Relaxed point defects in CoSi (P213)

Each is one defect in a periodic cell, named by the atoms that it adds and removes. Nearby atoms may have rearranged, and its site needn't be the most stable one. Unless it was free, the lattice is the bulk crystal's, which may come from another functional.

Zn in place of one Co atom (Co35Si36Zn), relaxed in r2SCAN:
72
Lattice="0 -4.383 -8.766 -8.766 0 4.383 -4.383 8.766 0" pbc="T T T"
Co -4.831 2.714 -7.087
Si -2.593 -2.61 -6.984
Si -4.803 -3.955 -6.155
Si -4.784 0.414 -6.161
Co -2.634 -0.456 -6.131
Co -7.011 -0.43 -6.132
Co -7.036 3.932 -6.112
Si -4.81 4.788 -6.046
Co -6.165 -2.652 -4.81
Co -1.749 -2.632 -4.821
Si -3.978 -1.773 -4.8
Si -8.357 -1.662 -4.813
Co -10.493 1.729 -4.833
Co -6.101 1.75 -4.85
Si -8.34 2.601 -4.795
Si -3.957 2.604 -4.801
Zn -8.343 -3.959 -3.959
Si -10.537 -0.421 -3.958
Si -6.16 -0.391 -3.967
Si -1.788 -0.418 -3.992
Si -10.43 3.956 -3.974
Si -6.165 3.969 -3.958
Co -8.312 0.473 -3.92
Co -3.926 0.46 -3.937
Co -8.297 4.85 -3.933
Co -3.913 4.824 -3.909
Co -9.191 -1.783 -2.654
Co -4.829 -1.724 -2.651
Co -4.831 7.008 -2.654
Si -6.946 -2.564 -2.565
Si -11.365 1.791 -2.611
Si -6.974 1.784 -2.596
Si -2.609 1.791 -2.606
Co -9.198 2.636 -2.63
Co -4.832 2.642 -2.646
Si -6.986 6.167 -2.597
Co -2.66 -0.445 -1.756
Si -9.179 0.409 -1.783
Si -4.8 0.421 -1.786
Co -11.418 3.955 -1.779
Si -9.164 4.801 -1.779
Si -4.802 4.769 -1.779
Co -7.031 -0.442 -1.729
Co -7.024 3.93 -1.735
Co -2.64 3.913 -1.717
Co -10.505 1.746 -0.461
Co -1.671 1.682 -0.45
Si -3.971 6.846 -0.471
Si -8.344 -1.788 -0.405
Co -6.119 1.741 -0.446
Si -8.35 2.607 -0.411
Si -3.972 2.598 -0.403
Co -10.496 6.115 -0.439
Co -6.14 6.108 -0.448
Si -8.374 6.983 -0.418
Si -6.169 -0.404 0.419
Co -8.302 0.456 0.434
Si -10.542 3.967 0.408
Si -6.168 3.964 0.415
Si -6.301 8.294 0.411
Co -3.955 0.47 0.457
Co -8.313 4.84 0.457
Co -3.927 4.809 0.473
Co -9.219 2.654 1.731
Co -9.232 7.049 1.745
Si -6.995 1.784 1.793
Co -4.841 2.642 1.751
Si -11.356 6.164 1.782
Si -6.985 6.162 1.787
Si -9.242 0.41 2.467
Si -9.178 4.808 2.594
Co -11.469 8.317 2.715
